Relaxed surfaces of Hg2CuGaSe4 (I-4)

Miller indices refer to the conventional cell with roughly a = 5.9 Å, c = 11.5 Å. A slab's termination, or an adsorbate's site, needn't be the most stable one. Unless it was free, the lattice is the bulk crystal's, which may come from another functional.

A (102) slab (5 Cu, 5 Ga, 10 Hg and 20 Se atoms), relaxed in r2SCAN+rVV10 with the first 8 atoms held:
40
Lattice="5.8997 0 0 0 16.4586 0 0 0 22.6829" pbc="T T F"
Se 4.417 14.435 11.183
Se 4.652 1.962 11.366
Cu 0 4 11.356
Hg 0 8.114 11.356
Se 4.198 10.181 11.377
Hg 0 12.229 11.356
Ga 0 16.344 11.356
Se 4.432 5.88 11.5
Se 4.604 6.092 6.986
Se 4.112 14.361 6.951
Se 4.414 2.232 7.058
Se 4.229 10.055 7.275
Ga 5.562 4.128 7.827
Cu 5.419 8.12 7.808
Hg 5.456 12.325 7.763
Hg 5.46 16.354 7.751
Se 1.44 8.31 9.144
Cu 3.141 14.303 9.117
Hg 3.165 6.334 9.184
Hg 2.9 1.962 9.312
Ga 2.934 10.229 9.257
Se 1.716 12.334 9.301
Se 1.392 4.172 9.4
Se 1.53 16.162 9.454
Se 1.579 4.017 13.192
Ga 2.942 5.997 13.444
Se 1.758 8.125 13.4
Se 1.209 16.33 13.447
Cu 3.099 10.144 13.54
Se 1.53 12.018 13.533
Hg 2.996 14.373 13.494
Hg 3.131 1.77 13.62
Hg 5.605 3.678 14.949
Hg 5.531 8.066 14.899
Ga 5.513 12.17 14.899
Cu 5.343 16.192 15.012
Se 4.172 5.935 15.5
Se 4.332 10.265 15.589
Se 4.48 14.125 15.684
Se 4.382 1.653 15.897

A (102) slab (10 Cu, 10 Ga, 20 Hg and 40 Se atoms), relaxed in r2SCAN+rVV10 with the first 32 atoms held:
80
Lattice="5.8997 0 0 0 32.9173 0 0 0 24.4226" pbc="T T F"
Se 4.417 14.435 11.183
Se 4.417 30.893 11.183
Se 4.652 1.962 11.366
Cu 0 4 11.356
Hg 0 8.114 11.356
Se 4.198 10.181 11.377
Hg 0 12.229 11.356
Ga 0 16.344 11.356
Se 4.652 18.421 11.366
Cu 0 20.458 11.356
Hg 0 24.573 11.356
Se 4.198 26.639 11.377
Hg 0 28.688 11.356
Ga 0 32.802 11.356
Se 4.432 5.88 11.5
Se 4.432 22.338 11.5
Se 1.467 4.091 13.24
Se 1.467 20.549 13.24
Hg 2.95 1.885 13.413
Ga 2.95 6 13.413
Se 1.702 8.077 13.423
Cu 2.95 10.114 13.413
Hg 2.95 14.229 13.413
Se 1.248 16.295 13.433
Hg 2.95 18.344 13.413
Ga 2.95 22.458 13.413
Se 1.702 24.536 13.423
Cu 2.95 26.573 13.413
Hg 2.95 30.688 13.413
Se 1.248 32.754 13.433
Se 1.483 11.994 13.556
Se 1.483 28.453 13.556
Se 4.435 2.226 7.038
Se 4.587 6.084 7.009
Se 4.078 14.352 6.975
Se 4.104 30.803 6.951
Se 4.461 22.561 7.069
Se 4.167 10.023 7.255
Se 4.207 26.505 7.259
Hg 5.463 32.785 7.739
Ga 5.564 4.122 7.835
Cu 5.394 8.118 7.817
Hg 5.431 12.226 7.766
Cu 5.374 24.563 7.826
Hg 5.453 28.759 7.767
Hg 5.835 15.699 8.006
Ga 5.321 20.672 8.119
Hg 3.699 18.751 8.686
Se 1.421 8.328 9.141
Se 1.41 24.787 9.14
Cu 3.138 30.75 9.119
Hg 3.127 6.322 9.2
Cu 3.036 14.466 9.17
Hg 2.934 1.937 9.282
Ga 2.914 10.248 9.274
Se 1.704 12.379 9.285
Hg 2.902 22.635 9.283
Ga 2.939 26.673 9.26
Se 1.713 28.784 9.305
Se 1.395 4.15 9.406
Se 1.368 20.437 9.37
Se 1.527 32.621 9.448
Se 1.715 16.503 9.504
Hg 5.427 8.195 14.906
Ga 5.465 12.357 14.92
Hg 5.481 24.43 14.948
Ga 5.444 28.594 14.911
Cu 5.321 32.627 14.926
Hg 5.455 3.668 14.989
Cu 5.758 16.405 15.405
Hg 5.695 20.113 15.422
Se 4.148 6 15.488
Se 4.241 10.418 15.481
Se 4.149 22.271 15.529
Se 4.252 26.661 15.486
Se 4.507 14.372 15.627
Se 4.444 30.575 15.639
Se 4.235 1.591 15.733
Se 3.311 18.012 16.008
Se 0.913 18.094 16.647

A (110) slab (3 Cu, 3 Ga, 6 Hg and 12 Se atoms), relaxed in r2SCAN+rVV10 with the first 8 atoms held:
24
Lattice="7.0935 0 0 -2.1868 6.7481 0 0 0 24.8906" pbc="T T F"
Se 0.181 2.653 11.242
Hg 0 0 11.397
Cu 2.453 3.374 11.397
Se 2.439 5.758 11.552
Se 3.505 2.417 13.317
Ga 3.547 0 13.483
Hg -1.093 3.374 13.483
Se -0.952 6.042 13.649
Se 2.699 6.08 6.832
Se -0.21 2.35 7.344
Hg 1.877 3.791 7.478
Cu 6.779 0.056 7.928
Hg 3.83 0.112 9.073
Ga 5.942 3.365 9.288
Se -0.924 5.783 9.279
Se 3.636 2.716 9.459
Se 2.684 6.027 15.416
Hg 2.453 3.375 15.535
Cu -2.045 6.608 15.715
Se -0.013 2.331 15.783
Hg 3.132 0.143 17.129
Ga 5.646 3.569 17.168
Se 3.604 2.665 17.928
Se -1.292 5.812 17.867

A (103) slab (4 Cu, 4 Ga, 8 Hg and 16 Se atoms), relaxed in r2SCAN+rVV10 with the first 12 atoms held:
32
Lattice="5.8997 0 0 -2.9499 10.5466 0 0 0 26.5896" pbc="T T F"
Hg 0 2.206 11.082
Se 4.198 4.229 11.505
Hg 0 6.242 11.884
Se -1.483 8.439 12.144
Ga 0 10.278 12.686
Se 1.702 1.767 13.101
Cu 2.95 3.767 13.489
Se 1.483 5.583 13.996
Hg 2.95 7.802 14.291
Se 1.248 9.825 14.714
Hg 0 1.291 15.093
Se 4.417 3.489 15.353
Se 4.08 4.802 7.351
Se -1.866 8.975 7.868
Cu -0.114 3.582 8.116
Hg -0.441 6.81 8.339
Se 1.647 2.507 8.981
Hg -0.208 10.269 9.137
Ga 2.912 4.511 9.444
Se 1.702 6.626 9.847
Cu 3.171 8.593 10.074
Se 1.615 10.419 10.833
Ga 0.014 5.264 15.914
Se -1.162 7.393 16.252
Cu 0.11 9.368 16.836
Se 1.551 0.673 17.15
Hg 2.611 7.082 17.717
Hg 2.969 3.036 17.763
Se 1.164 4.936 17.998
Ga 5.498 0.56 18.5
Se 1.401 9.089 18.819
Se 4.719 2.444 19.544

A (101) slab (6 Cu, 6 Ga, 12 Hg and 24 Se atoms), relaxed in r2SCAN+rVV10 with the first 22 atoms held:
48
Lattice="5.8997 0 0 0 12.9022 0 0 0 29.8804" pbc="T T F"
Se 1.248 1.818 11.677
Se 4.198 8.27 11.677
Hg 0 6.305 12.317
Hg 2.95 12.756 12.317
Se 4.432 4.232 13.165
Se 1.483 10.683 13.165
Cu 0 2.405 13.628
Cu 2.95 8.856 13.628
Se 4.652 0.477 14.287
Se 1.702 6.928 14.287
Ga 2.95 4.956 14.94
Ga 0 11.407 14.94
Se 1.467 3.091 15.384
Se 4.417 9.542 15.384
Hg 2.95 1.056 16.252
Hg 0 7.507 16.252
Se 4.198 5.572 16.924
Se 1.248 12.023 16.924
Hg 0 3.607 17.564
Hg 2.95 10.058 17.564
Se 4.432 1.534 18.412
Se 1.483 7.985 18.412
Se 4.228 6.954 7.667
Se 1.14 0.34 7.776
Hg 2.921 2 8.13
Se 1.639 9.54 8.787
Cu 5.587 5.625 8.869
Cu 2.512 11.701 8.947
Se 4.83 3.287 9.075
Ga 3.095 7.765 9.5
Ga 5.848 1.127 9.749
Se 1.528 5.884 10.2
Se 4.431 12.139 10.218
Hg 0.176 9.91 10.833
Hg 2.905 3.838 11.014
Cu 3.083 6.277 18.926
Cu 0.115 12.699 18.946
Se 1.753 4.276 19.517
Se 4.751 10.673 19.528
Ga 2.933 2.262 20.148
Ga 0.051 8.609 20.266
Se 1.809 0.168 20.669
Hg 5.583 4.901 20.924
Se 4.225 7.025 20.873
Hg 2.944 10.136 21.184
Hg 5.84 1.371 21.682
Se 4.061 2.971 22.221
Se 1.028 9.182 22.36
